Relaxed point defects in Ti5Al2C3 (R-3m)

Each is one defect in a periodic cell, named by the atoms that it adds and removes. Nearby atoms may have rearranged, and its site needn't be the most stable one. Unless it was free, the lattice is the bulk crystal's, which may come from another functional.

Bi in place of one C atom (Al18BiC26Ti45), relaxed in r2SCAN:
90
Lattice="-3.0635 3.5374 16.1781 -7.6588 -4.4218 16.1781 -1.5318 -0.8844 32.3563" pbc="T T T"
Ti -3.052 -1.762 6.937
Ti -1.531 0.871 6.936
C -1.532 -0.885 8.069
Ti -4.323 -2.496 9.425
Al -2.974 -1.717 11.602
Al -1.531 0.783 11.601
Ti -4.592 -2.651 13.799
Ti -3.061 0.002 13.835
C -6.127 -3.538 14.875
C -4.598 -0.886 14.887
C -1.531 -0.884 14.906
C -3.062 1.773 14.891
Ti -7.657 -4.421 16.172
Ti -3.064 -1.769 16.178
C -4.596 -2.654 17.45
C -3.06 0.002 17.47
Ti -6.128 -3.538 18.521
Ti -4.598 -0.885 18.521
Ti -3.066 1.77 18.538
Ti -1.535 -0.886 18.557
Al -7.645 -4.414 20.84
Al -6.039 -1.82 20.755
Al -3.153 -1.82 20.755
Al -4.596 0.872 20.841
Ti -7.385 -1.043 22.934
Ti -1.804 -1.042 22.932
Ti -6.118 -3.532 23.119
Ti -4.595 -0.894 23.12
Ti -3.075 1.776 23.115
C -7.646 -2.675 24.267
C -4.595 -2.653 24.287
C -6.102 0 24.268
C -3.088 0 24.266
Ti -7.668 -4.427 25.415
Ti -6.115 -1.776 25.42
Ti -3.075 -1.775 25.419
Ti -4.595 0.894 25.415
Ti -9.19 -2.085 25.6
Al -6.14 -3.545 27.695
Al -7.631 -0.904 27.72
Al -4.595 -0.872 27.694
Al -1.562 -0.902 27.719
Al -3.151 1.82 27.78
Ti -7.658 -4.421 30.013
Ti -9.189 -1.771 29.978
Ti -6.125 -1.77 29.996
Ti -3.063 -1.768 29.996
Ti -4.593 0.885 30.013
C -4.595 -2.653 31.068
C -7.659 -2.649 31.068
C -6.13 -0.002 31.065
C -3.059 -0.001 31.069
Ti -7.661 -0.887 32.349
Ti -9.188 -3.535 32.363
Ti -6.129 -3.539 32.362
Ti -4.594 -0.886 32.356
C -9.19 -1.772 33.645
C -6.128 -1.773 33.644
C -3.064 -1.769 33.645
C -4.592 0.886 33.648
C -7.659 -4.422 33.66
Ti -7.66 -2.651 34.735
Ti -4.596 -2.653 34.716
Ti -6.129 -0.002 34.7
Ti -3.064 -0.003 34.716
Al -7.66 -0.783 36.933
Al -9.219 -3.518 36.993
Al -6.097 -3.52 36.994
Al -4.606 -0.878 37.019
Ti -7.659 -2.337 39.112
Ti -6.136 0.005 39.298
Bi -7.659 -4.422 40.445
C -9.203 -1.747 40.445
C -6.115 -1.747 40.446
C -4.607 0.863 40.445
Ti -7.659 -0.871 41.598
Ti -4.586 -0.889 41.593
Ti -9.464 -3.379 41.779
Al -7.662 -2.619 43.898
Al -6.116 -0.006 43.872
Ti -9.192 -3.535 46.156
Ti -7.659 -0.882 46.174
C -9.188 -1.771 47.246
Ti -10.719 -2.652 48.542
Ti -7.662 -2.654 48.527
Ti -6.128 0.001 48.534
C -9.193 -3.535 49.823
C -7.663 -0.883 49.822
Ti -9.189 -1.771 50.913
Al -10.719 -2.687 53.171

Cr in place of one Ti atom (Al18C27CrTi44, net moment 1.3 μB), relaxed in r2SCAN:
90
Lattice="-3.0635 3.5374 16.1781 -7.6588 -4.4218 16.1781 -1.5318 -0.8844 32.3563" pbc="T T T"
Ti -1.534 0.885 6.949
Ti -3.064 -1.769 6.95
C -1.533 -0.885 8.094
Al -3.082 -1.779 11.513
Al -1.493 0.862 11.553
Ti -4.594 -2.652 13.809
Ti -3.053 0.004 13.798
C -6.129 -3.539 14.874
C -4.595 -0.881 14.874
C -1.513 -0.874 14.867
C -3.059 1.766 14.881
Ti -3.052 -1.762 16.163
C -4.595 -2.653 17.456
C -3.063 0 17.466
Ti -6.128 -3.538 18.536
Ti -4.596 -0.886 18.536
Ti -1.531 -0.884 18.542
Ti -3.062 1.767 18.542
Al -7.657 -4.421 20.841
Al -6.126 -1.768 20.841
Al -3.063 -1.769 20.841
Al -4.596 0.883 20.842
Ti -6.126 -3.537 23.128
Ti -7.659 -0.884 23.128
Ti -4.596 -0.885 23.13
Ti -1.531 -0.884 23.129
Ti -3.063 1.767 23.127
C -7.659 -2.652 24.272
C -4.596 -2.654 24.276
C -6.125 -0.001 24.276
C -3.064 0.001 24.276
Ti -7.659 -4.422 25.407
Ti -6.129 -1.771 25.428
Ti -3.063 -1.769 25.418
Ti -4.595 0.887 25.428
Al -6.168 -3.561 27.732
Al -7.66 -0.865 27.691
Al -4.586 -0.891 27.699
Al -1.541 -0.89 27.699
Al -3.063 1.813 27.731
Cr -7.657 -4.421 30.047
Ti -9.188 -1.777 29.976
Ti -6.127 -1.777 29.976
Ti -3.062 -1.768 29.983
Ti -4.586 0.891 29.976
C -7.658 -2.673 31.045
C -4.599 -2.655 31.059
C -6.124 -0.001 31.052
C -3.063 0.005 31.059
Ti -9.187 -3.539 32.344
Ti -6.131 -3.54 32.344
Ti -7.659 -0.897 32.341
Ti -4.592 -0.886 32.346
Ti -1.535 -0.886 32.346
C -7.659 -4.422 33.645
C -9.191 -1.77 33.644
C -6.127 -1.77 33.644
C -3.064 -1.769 33.645
C -4.595 0.884 33.644
Ti -7.66 -2.657 34.721
Ti -4.599 -2.655 34.72
Ti -6.129 0 34.714
Ti -3.064 0.002 34.72
Al -9.187 -3.539 37.02
Al -6.128 -3.538 37.02
Al -7.658 -0.884 37.019
Al -4.597 -0.885 37.02
Ti -7.659 -2.653 39.306
Ti -6.127 0 39.308
C -7.661 -4.423 40.453
C -9.19 -1.769 40.45
C -6.127 -1.767 40.454
C -4.594 0.884 40.454
Ti -9.191 -3.535 41.606
Ti -6.127 -3.537 41.595
Ti -7.662 -0.885 41.606
Ti -4.593 -0.885 41.606
Al -7.643 -2.664 43.87
Al -6.128 0.011 43.878
Ti -9.196 -3.531 46.154
Ti -7.666 -0.88 46.154
C -9.208 -1.758 47.223
Ti -10.722 -2.649 48.522
Ti -7.67 -2.647 48.519
Ti -6.127 0.004 48.525
C -9.191 -3.537 49.822
C -7.659 -0.884 49.822
Ti -9.194 -1.768 50.899
Al -10.722 -2.65 53.198
Ti -10.721 -2.655 57.784

Cr in place of one Al atom (Al17C27CrTi45, net moment 3.6 μB), relaxed in r2SCAN:
90
Lattice="-3.0635 3.5374 16.1781 -7.6588 -4.4218 16.1781 -1.5318 -0.8844 32.3563" pbc="T T T"
Ti -3.053 -1.763 6.951
Ti -1.521 0.882 6.963
C -1.528 -0.882 8.115
Al -3.062 -1.768 11.515
Al -1.534 0.889 11.519
Ti -4.592 -2.651 13.805
Ti -3.061 0.001 13.805
C -6.124 -3.536 14.878
C -4.593 -0.883 14.881
C -1.53 -0.883 14.88
C -3.061 1.769 14.879
Ti -6.124 -1.766 16.173
Ti -3.061 -1.768 16.175
Ti -4.594 0.883 16.173
C -4.593 -2.652 17.469
C -3.062 0.001 17.469
Ti -6.131 -3.54 18.531
Ti -4.594 -0.884 18.548
Ti -1.53 -0.884 18.548
Ti -3.062 1.774 18.532
Cr -7.657 -4.421 20.839
Al -6.149 -1.799 20.845
Al -3.057 -1.765 20.845
Al -4.578 0.926 20.846
Ti -6.132 -3.54 23.141
Ti -7.655 -0.89 23.129
Ti -4.592 -0.882 23.123
Ti -1.528 -0.882 23.123
Ti -3.06 1.779 23.141
C -7.655 -2.651 24.292
C -4.592 -2.651 24.272
C -6.123 0.002 24.269
C -3.06 0.002 24.273
Ti -7.655 -4.42 25.44
Ti -6.12 -1.763 25.422
Ti -3.06 -1.767 25.418
Ti -4.592 0.882 25.423
Al -6.12 -3.533 27.698
Al -7.655 -0.88 27.693
Al -4.59 -0.884 27.695
Al -1.532 -0.884 27.695
Al -3.061 1.764 27.697
Ti -7.656 -4.42 29.984
Ti -9.188 -1.767 29.982
Ti -6.124 -1.767 29.985
Ti -3.061 -1.767 29.983
Ti -4.593 0.886 29.983
C -7.656 -2.652 31.058
C -4.594 -2.652 31.058
C -6.125 0.002 31.059
C -3.062 0.002 31.057
Ti -9.187 -3.539 32.351
Ti -6.125 -3.536 32.356
Ti -7.655 -0.883 32.351
Ti -4.595 -0.883 32.351
C -9.187 -1.769 33.634
C -3.063 -1.769 33.633
C -4.594 0.886 33.647
C -7.657 -4.421 33.651
C -6.125 -1.768 33.651
Ti -7.663 -2.65 34.721
Ti -4.589 -2.649 34.721
Ti -6.126 0.001 34.726
Ti -3.058 -0.002 34.71
Al -9.201 -3.499 37.024
Al -6.124 -3.536 37.024
Al -7.695 -0.888 37.023
Al -4.551 -0.89 37.024
Ti -7.662 -2.647 39.307
Ti -6.123 0.002 39.301
C -7.655 -4.42 40.447
C -6.123 -1.766 40.448
C -9.187 -1.767 40.47
C -4.591 0.886 40.451
Ti -9.185 -3.54 41.601
Ti -6.123 -3.535 41.593
Ti -7.65 -0.881 41.601
Ti -4.596 -0.881 41.601
Al -7.653 -2.652 43.871
Al -6.124 0.004 43.874
Ti -9.188 -3.536 46.161
Ti -7.656 -0.883 46.163
C -9.189 -1.767 47.236
Ti -9.188 -5.305 48.521
Ti -10.722 -2.65 48.529
C -9.189 -3.534 49.812
C -7.657 -0.883 49.829
Ti -9.19 -1.774 50.9
Al -10.694 -2.682 53.202
Ti -10.721 -2.647 57.78

Cr in place of one C atom (Al18C26CrTi45), relaxed in r2SCAN:
90
Lattice="-3.0635 3.5374 16.1781 -7.6588 -4.4218 16.1781 -1.5318 -0.8844 32.3563" pbc="T T T"
Ti -1.558 0.87 6.924
Ti -3.093 -1.786 6.964
C -1.549 -0.894 8.078
Ti -4.369 -2.522 9.876
Al -1.536 0.952 11.514
Al -2.692 -1.554 11.619
Ti -4.592 -2.651 13.753
Ti -3.063 0.014 13.833
C -6.124 -3.535 14.869
C -4.601 -0.894 14.871
C -1.534 -0.885 14.897
C -3.076 1.771 14.897
Ti -3.074 -1.775 16.168
Ti -1.535 0.881 16.182
C -4.602 -2.657 17.457
C -3.073 -0.004 17.464
Ti -6.134 -3.542 18.531
Ti -4.6 -0.891 18.536
Ti -1.548 -0.894 18.532
Ti -3.078 1.762 18.539
Al -7.657 -4.421 20.834
Al -6.064 -1.796 20.79
Al -4.643 0.872 20.837
Al -3.059 -1.766 20.853
Ti -7.617 -1.022 22.9
Ti -6.136 -3.543 23.11
Ti -4.617 -0.896 23.125
Ti -1.497 -0.865 23.122
Ti -3.089 1.753 23.102
C -7.678 -2.693 24.224
C -4.612 -2.663 24.276
C -6.228 0.009 24.285
C -3.065 -0.005 24.253
Ti -7.674 -4.43 25.402
Ti -6.196 -1.754 25.38
Ti -3.061 -1.767 25.407
Ti -4.574 0.88 25.408
Al -6.108 -3.527 27.688
Al -4.663 -0.868 27.679
Al -1.554 -0.897 27.701
Al -3.007 1.731 27.692
Al -7.671 -1.116 27.774
Ti -7.667 -4.426 29.974
Ti -9.201 -1.777 30.005
Ti -6.132 -1.783 30.007
Ti -3.075 -1.775 29.982
Ti -4.583 0.878 30.011
C -6.138 0 31.05
C -7.668 -2.662 31.074
C -4.6 -2.656 31.072
C -3.068 -0.012 31.075
Ti -7.666 -0.885 32.349
Ti -6.141 -3.545 32.362
Ti -4.605 -0.89 32.357
Ti -1.539 -0.888 32.357
Ti -3.068 1.767 32.36
C -9.199 -1.775 33.649
C -6.14 -1.773 33.647
C -3.073 -1.774 33.644
C -4.604 0.878 33.642
C -7.666 -4.426 33.656
Ti -7.671 -2.655 34.733
Ti -4.607 -2.66 34.71
Ti -6.135 -0.001 34.714
Ti -3.076 -0.009 34.717
Al -9.261 -3.585 36.973
Al -6.118 -3.532 36.965
Al -4.63 -0.919 37.015
Al -7.651 -0.816 36.968
Ti -7.757 -2.548 39.079
Ti -6.148 -0.013 39.303
C -9.235 -1.766 40.402
C -4.6 0.886 40.431
C -6.17 -1.861 40.463
Cr -6.774 -3.912 40.594
Ti -9.207 -3.514 41.589
Ti -7.68 -0.952 41.558
Ti -4.588 -0.864 41.586
Al -6.147 -0.067 43.857
Al -7.865 -2.548 43.952
Ti -9.203 -3.543 46.183
Ti -7.673 -0.882 46.186
C -9.203 -1.772 47.252
Ti -7.663 -2.659 48.527
Ti -6.137 -0.006 48.535
C -9.2 -3.542 49.827
C -7.668 -0.893 49.825
Ti -9.198 -1.778 50.911
Al -10.798 -2.69 53.152
Ti -10.71 -2.68 57.767

Ta in place of one Ti atom (Al18C27TaTi44), relaxed in r2SCAN:
90
Lattice="-3.0635 3.5374 16.1781 -7.6588 -4.4218 16.1781 -1.5318 -0.8844 32.3563" pbc="T T T"
Ta 0 0 0
Ti -3.064 -1.769 6.943
Ti -1.532 0.885 6.943
C -1.532 -0.884 8.088
Al -3.064 -1.769 11.513
Al -1.529 0.879 11.512
Ti -4.59 -2.65 13.805
Ti -3.062 -0.002 13.806
C -6.118 -3.532 14.873
C -4.595 -0.884 14.884
C -1.531 -0.884 14.884
C -3.063 1.759 14.872
Ti -6.121 -1.758 16.178
Ti -3.064 -1.769 16.181
Ti -4.601 0.874 16.178
Ti -1.526 0.874 16.178
C -4.593 -2.652 17.475
C -3.064 -0.003 17.474
Ti -6.117 -3.531 18.561
Ti -4.595 -0.887 18.552
Ti -1.536 -0.887 18.551
Ti -3.065 1.753 18.561
Al -7.658 -4.421 20.843
Al -6.123 -1.764 20.844
Al -3.062 -1.768 20.844
Al -4.597 0.879 20.844
Ti -6.127 -3.537 23.12
Ti -7.659 -0.884 23.121
Ti -4.595 -0.885 23.122
Ti -1.532 -0.885 23.123
Ti -3.064 1.768 23.121
C -7.659 -2.653 24.266
C -4.595 -2.653 24.267
C -6.127 0 24.267
C -3.063 0 24.268
Ti -7.658 -4.422 25.412
Ti -6.127 -1.769 25.412
Ti -3.064 -1.769 25.414
Ti -4.595 0.885 25.413
Al -6.128 -3.538 27.691
Al -7.654 -0.886 27.69
Al -4.601 -0.885 27.69
Al -1.532 -0.885 27.692
Al -3.067 1.774 27.69
Ti -7.655 -4.42 29.983
Ti -9.176 -1.775 29.974
Ti -6.125 -1.77 29.983
Ti -3.074 -1.775 29.974
Ti -4.596 0.887 29.984
C -7.656 -2.654 31.06
C -4.597 -2.654 31.06
C -6.127 0 31.062
C -3.072 0.005 31.051
Ti -6.127 -3.537 32.354
Ti -7.647 -0.884 32.356
Ti -4.608 -0.884 32.356
Ti -3.07 1.779 32.356
C -7.659 -4.422 33.651
C -9.182 -1.774 33.662
C -6.127 -1.769 33.65
C -3.072 -1.774 33.662
C -4.598 0.885 33.653
Ti -7.658 -2.656 34.729
Ti -4.6 -2.656 34.729
Ti -6.129 0.001 34.73
Ti -3.078 0.006 34.739
Al -9.187 -3.542 37.023
Al -6.127 -3.537 37.022
Al -7.653 -0.884 37.022
Al -4.6 -0.883 37.023
Ti -7.659 -2.653 39.299
Ti -6.127 0.001 39.3
C -7.659 -4.422 40.446
C -9.191 -1.769 40.444
C -6.127 -1.769 40.445
C -4.595 0.884 40.446
Ti -9.191 -3.537 41.592
Ti -6.127 -3.537 41.591
Ti -7.659 -0.884 41.59
Ti -4.595 -0.885 41.591
Al -7.657 -2.648 43.868
Al -6.131 -0.005 43.868
Ti -9.189 -3.522 46.152
Ti -7.659 -0.882 46.161
C -9.19 -1.766 47.238
C -9.191 -3.528 49.84
C -7.659 -0.885 49.829
Ti -9.192 -1.767 50.907
Al -10.725 -2.648 53.201
Ti -10.722 -2.653 57.77

Ta in place of one Al atom (Al17C27TaTi45, net moment 1.1 μB), relaxed in r2SCAN:
90
Lattice="-3.0635 3.5374 16.1781 -7.6588 -4.4218 16.1781 -1.5318 -0.8844 32.3563" pbc="T T T"
Ti -3.045 -1.758 6.929
Ti -1.528 0.882 6.939
C -1.53 -0.884 8.119
Al -3.066 -1.77 11.511
Al -1.542 0.889 11.519
Ti -4.595 -2.653 13.803
Ti -3.063 0.002 13.803
C -6.125 -3.537 14.88
C -4.596 -0.883 14.881
C -1.529 -0.883 14.88
C -3.063 1.768 14.879
Ti -6.126 -1.77 16.178
Ti -3.063 -1.768 16.17
Ti -4.593 0.884 16.178
Ti -1.532 0.884 16.177
C -4.593 -2.652 17.462
C -3.063 -0.003 17.462
Ti -4.591 -0.887 18.545
Ti -1.536 -0.887 18.546
Ti -6.13 -3.539 18.555
Ti -3.064 1.772 18.554
Al -6.118 -1.799 20.841
Al -3.061 -1.767 20.84
Al -4.564 0.895 20.84
Ta -7.658 -4.421 20.852
Ti -6.132 -3.54 23.118
Ti -7.66 -0.907 23.108
Ti -4.59 -0.888 23.124
Ti -1.538 -0.888 23.123
Ti -3.064 1.773 23.118
C -7.66 -2.656 24.297
C -4.593 -2.652 24.279
C -6.13 0.001 24.257
C -3.064 -0.004 24.279
Ti -7.66 -4.422 25.435
Ti -6.125 -1.765 25.416
Ti -3.064 -1.769 25.429
Ti -4.597 0.88 25.416
Al -6.12 -3.534 27.697
Al -7.66 -0.878 27.69
Al -4.595 -0.884 27.698
Al -1.531 -0.884 27.697
Al -3.064 1.758 27.697
Ti -7.659 -4.422 29.984
Ti -9.191 -1.767 29.982
Ti -6.127 -1.768 29.987
Ti -3.061 -1.767 29.982
Ti -4.594 0.884 29.981
C -7.657 -2.654 31.059
C -4.597 -2.654 31.059
C -6.126 -0.001 31.059
C -3.064 0.001 31.058
Ti -1.532 -0.884 32.348
Ti -6.127 -3.538 32.368
Ti -7.659 -0.883 32.356
Ti -4.594 -0.883 32.356
Ti -3.064 1.768 32.355
C -9.19 -1.769 33.631
C -3.063 -1.768 33.63
C -4.597 0.886 33.64
C -7.656 -4.42 33.656
C -6.127 -1.771 33.656
Ti -7.675 -2.645 34.735
Ti -4.58 -2.644 34.736
Ti -6.127 0.005 34.723
Ti -3.061 -0.002 34.733
Al -9.223 -3.527 37.019
Al -6.13 -3.539 37.019
Al -7.68 -0.861 37.019
Al -4.57 -0.863 37.018
Ti -7.679 -2.642 39.287
Ti -6.128 0.006 39.302
C -7.658 -4.421 40.436
C -6.128 -1.772 40.436
C -9.193 -1.768 40.476
C -4.599 0.886 40.457
Ti -9.189 -3.541 41.594
Ti -6.128 -3.538 41.574
Ti -7.655 -0.885 41.594
Ti -4.6 -0.884 41.594
Al -7.654 -2.657 43.868
Al -6.127 0 43.876
Ti -9.189 -3.539 46.16
Ti -7.658 -0.885 46.165
C -9.191 -1.767 47.237
C -9.19 -3.537 49.809
C -7.661 -0.883 49.834
Ti -9.191 -1.787 50.913
Al -10.73 -2.686 53.197
Ti -10.725 -2.65 57.772

Ta in place of one C atom (Al18C26TaTi45, net moment 0.9 μB), relaxed in r2SCAN:
90
Lattice="-3.0635 3.5374 16.1781 -7.6588 -4.4218 16.1781 -1.5318 -0.8844 32.3563" pbc="T T T"
Ti -1.628 0.892 6.892
Ti -3.169 -1.778 6.987
C -1.604 -0.881 8.068
Al -3.115 -1.77 11.486
Al -1.581 0.891 11.487
Ti -4.651 -2.647 13.77
Ti -3.128 -0.009 13.759
C -6.191 -3.532 14.839
C -4.654 -0.882 14.846
C -3.122 1.772 14.843
C -1.583 -0.873 14.86
Ti -1.657 0.923 16.102
Ti -3.105 -1.752 16.156
C -4.651 -2.657 17.44
C -3.097 0.006 17.438
Ti -6.202 -3.553 18.514
Ti -4.635 -0.886 18.521
Ti -3.155 1.776 18.531
Ti -1.572 -0.848 18.619
Al -7.86 -4.294 20.801
Al -6.274 -1.887 20.811
Al -3.174 -0.021 20.805
Al -5.464 0.66 20.812
Ti -1.559 -0.848 23.03
Ti -6.198 -3.565 23.074
Ti -7.695 -0.855 23.074
Ti -4.65 -0.906 23.067
Ti -3.165 1.775 23.063
C -7.726 -2.658 24.226
C -4.657 -2.667 24.23
C -3.123 -0.002 24.221
C -6.176 -0.014 24.269
Ti -7.734 -4.42 25.374
Ti -6.188 -1.784 25.373
Ti -3.123 -1.764 25.359
Ti -4.646 0.878 25.384
Al -1.592 -0.884 27.649
Al -6.204 -3.537 27.663
Al -7.719 -0.899 27.662
Al -4.66 -0.883 27.654
Al -3.124 1.779 27.657
Ti -9.248 -1.756 29.935
Ti -6.193 -1.753 29.928
Ti -3.12 -1.763 29.942
Ti -4.668 0.894 29.937
Ti -7.721 -4.419 29.953
C -7.722 -2.66 31.028
C -4.654 -2.652 31.009
C -6.188 0.007 31.018
C -3.122 0.012 31.02
Ti -6.129 -3.51 32.244
Ti -7.729 -0.888 32.305
Ti -4.649 -0.872 32.294
Ti -1.602 -0.878 32.323
Ti -3.123 1.712 32.284
C -6.194 -1.785 33.537
C -9.269 -1.779 33.597
C -3.132 -1.759 33.605
C -4.643 0.926 33.61
Ti -4.694 -2.657 34.626
Ti -6.166 -0.044 34.639
Ti -7.704 -2.615 34.68
Ti -3.153 0.018 34.701
Ta -6.561 -3.47 36.953
Al -9.128 -2.726 36.997
Al -4.61 -1.184 36.985
Al -7.565 -0.692 36.975
Al -5.577 1.186 36.983
Ti -7.694 -2.633 39.315
Ti -6.176 -0.06 39.313
C -7.711 -4.42 40.439
C -9.275 -1.771 40.427
C -4.66 0.898 40.413
C -6.188 -1.776 40.504
Ti -9.263 -3.542 41.548
Ti -6.19 -3.558 41.609
Ti -7.742 -0.882 41.584
Ti -4.646 -0.869 41.591
Al -7.73 -2.658 43.841
Al -6.192 0.01 43.839
Ti -9.241 -3.534 46.114
Ti -7.709 -0.894 46.109
C -9.257 -1.765 47.209
Ti -7.727 -2.651 48.504
Ti -6.179 0.001 48.489
C -9.266 -3.52 49.788
C -7.719 -0.894 49.762
Ti -9.184 -1.767 50.939
Al -10.627 -2.599 53.165
Ti -10.784 -2.653 57.722

Fe in place of one Ti atom (Al18C27FeTi44, net moment 2.4 μB), relaxed in r2SCAN:
90
Lattice="-3.0635 3.5374 16.1781 -7.6588 -4.4218 16.1781 -1.5318 -0.8844 32.3563" pbc="T T T"
Ti -1.533 0.885 6.949
Ti -3.064 -1.769 6.95
C -1.533 -0.885 8.095
Al -3.08 -1.778 11.513
Al -1.489 0.859 11.536
Ti -4.594 -2.652 13.81
Ti -3.05 0.001 13.8
C -6.128 -3.538 14.875
C -4.595 -0.883 14.875
C -1.516 -0.875 14.862
C -3.057 1.765 14.879
Ti -3.056 -1.764 16.169
C -4.596 -2.653 17.454
C -3.063 -0.001 17.467
Ti -6.13 -3.539 18.541
Ti -4.597 -0.884 18.541
Ti -1.53 -0.883 18.545
Ti -3.064 1.768 18.544
Al -7.658 -4.421 20.842
Al -6.126 -1.768 20.842
Al -3.063 -1.769 20.842
Al -4.596 0.884 20.843
Ti -6.126 -3.537 23.128
Ti -7.659 -0.884 23.128
Ti -4.595 -0.884 23.13
Ti -1.531 -0.884 23.128
Ti -3.063 1.767 23.128
C -7.659 -2.651 24.273
C -4.596 -2.654 24.275
C -6.125 -0.001 24.275
C -3.063 0.001 24.274
Ti -7.659 -4.422 25.41
Ti -6.129 -1.77 25.427
Ti -3.063 -1.769 25.42
Ti -4.595 0.886 25.427
Al -6.173 -3.564 27.715
Al -7.661 -0.866 27.691
Al -4.587 -0.889 27.703
Al -1.54 -0.889 27.703
Al -3.064 1.818 27.714
Fe -7.657 -4.421 30.035
Ti -9.184 -1.778 29.978
Ti -6.131 -1.778 29.978
Ti -3.062 -1.768 29.985
Ti -4.588 0.895 29.978
C -7.659 -2.671 31.04
C -4.602 -2.657 31.057
C -6.126 0 31.054
C -3.063 0.008 31.057
Ti -9.183 -3.541 32.343
Ti -6.134 -3.542 32.343
Ti -7.659 -0.893 32.348
Ti -4.592 -0.886 32.35
Ti -1.535 -0.886 32.349
C -7.659 -4.422 33.636
C -9.19 -1.77 33.645
C -6.128 -1.77 33.645
C -3.064 -1.769 33.643
C -4.595 0.885 33.645
Ti -7.66 -2.657 34.724
Ti -4.597 -2.654 34.722
Ti -6.127 -0.001 34.719
Ti -3.064 0 34.722
Al -9.188 -3.537 37.02
Al -6.127 -3.538 37.02
Al -7.658 -0.884 37.02
Al -4.596 -0.885 37.021
Ti -7.658 -2.653 39.306
Ti -6.127 0 39.308
C -7.661 -4.423 40.453
C -9.189 -1.77 40.451
C -6.127 -1.766 40.454
C -4.594 0.884 40.452
Ti -9.191 -3.536 41.604
Ti -6.127 -3.537 41.597
Ti -7.66 -0.885 41.605
Ti -4.594 -0.885 41.605
Al -7.644 -2.664 43.869
Al -6.127 0.01 43.881
Ti -9.195 -3.527 46.156
Ti -7.669 -0.883 46.156
C -9.206 -1.76 47.218
Ti -10.722 -2.645 48.521
Ti -7.667 -2.649 48.526
Ti -6.127 0.003 48.528
C -9.191 -3.536 49.823
C -7.66 -0.885 49.823
Ti -9.195 -1.768 50.902
Al -10.721 -2.651 53.198
Ti -10.721 -2.654 57.783

Fe in place of one Al atom (Al17C27FeTi45, net moment 2.3 μB), relaxed in r2SCAN:
90
Lattice="-3.0635 3.5374 16.1781 -7.6588 -4.4218 16.1781 -1.5318 -0.8844 32.3563" pbc="T T T"
Ti -3.051 -1.762 6.939
Ti -1.517 0.879 6.935
C -1.528 -0.882 8.103
Al -3.061 -1.767 11.512
Al -1.535 0.887 11.515
Ti -4.594 -2.652 13.807
Ti -3.062 0.001 13.808
C -6.125 -3.536 14.884
C -4.593 -0.883 14.885
C -1.53 -0.884 14.885
C -3.062 1.769 14.883
Ti -7.658 -4.421 16.176
Ti -6.124 -1.769 16.179
Ti -3.062 -1.768 16.182
Ti -4.592 0.885 16.18
Ti -1.532 0.884 16.179
C -4.599 -2.655 17.479
C -3.062 0.001 17.478
Ti -6.139 -3.544 18.557
Ti -4.596 -0.885 18.554
Ti -1.53 -0.883 18.553
Ti -3.064 1.781 18.556
Al -6.159 -1.803 20.843
Al -3.056 -1.764 20.842
Al -4.569 0.924 20.842
Fe -7.789 -4.497 20.854
Ti -6.142 -3.546 23.109
Ti -7.658 -0.887 23.122
Ti -4.596 -0.884 23.113
Ti -1.529 -0.883 23.114
Ti -3.061 1.784 23.113
C -7.657 -2.653 24.275
C -4.599 -2.655 24.257
C -6.125 0.001 24.262
C -3.062 0.001 24.261
Ti -7.656 -4.42 25.422
Ti -6.123 -1.768 25.411
Ti -3.064 -1.769 25.407
Ti -4.592 0.882 25.411
Al -6.122 -3.535 27.693
Al -7.658 -0.882 27.69
Al -4.591 -0.885 27.691
Al -1.534 -0.886 27.691
Al -3.063 1.765 27.694
Ti -7.658 -4.421 29.987
Ti -9.189 -1.766 29.986
Ti -6.125 -1.766 29.988
Ti -3.061 -1.767 29.986
Ti -4.593 0.885 29.986
C -7.657 -2.653 31.061
C -4.594 -2.653 31.061
C -6.125 0.001 31.063
C -3.063 0.001 31.062
Ti -6.124 -3.536 32.359
Ti -7.658 -0.882 32.358
Ti -4.594 -0.882 32.359
Ti -3.064 1.768 32.358
C -9.188 -1.768 33.648
C -3.061 -1.767 33.641
C -7.657 -4.421 33.651
C -6.124 -1.768 33.654
C -4.593 0.885 33.656
Ti -7.66 -2.652 34.723
Ti -4.586 -2.648 34.728
Ti -6.128 -0.001 34.732
Ti -3.053 -0.006 34.734
Al -9.212 -3.491 37.021
Al -6.125 -3.536 37.021
Al -7.705 -0.895 37.022
Al -4.548 -0.882 37.02
Ti -7.661 -2.651 39.3
Ti -6.127 -0.001 39.291
C -7.658 -4.421 40.444
C -6.125 -1.768 40.441
C -4.593 0.885 40.439
C -9.189 -1.767 40.453
Ti -9.191 -3.539 41.59
Ti -6.123 -3.535 41.586
Ti -7.656 -0.882 41.589
Ti -4.595 -0.88 41.589
Al -7.656 -2.653 43.868
Al -6.126 0.004 43.87
Ti -9.188 -3.537 46.164
Ti -7.656 -0.883 46.166
C -9.189 -1.768 47.239
C -9.188 -3.536 49.826
C -7.657 -0.883 49.832
Ti -9.19 -1.77 50.902
Al -10.693 -2.695 53.199
Ti -10.724 -2.653 57.768
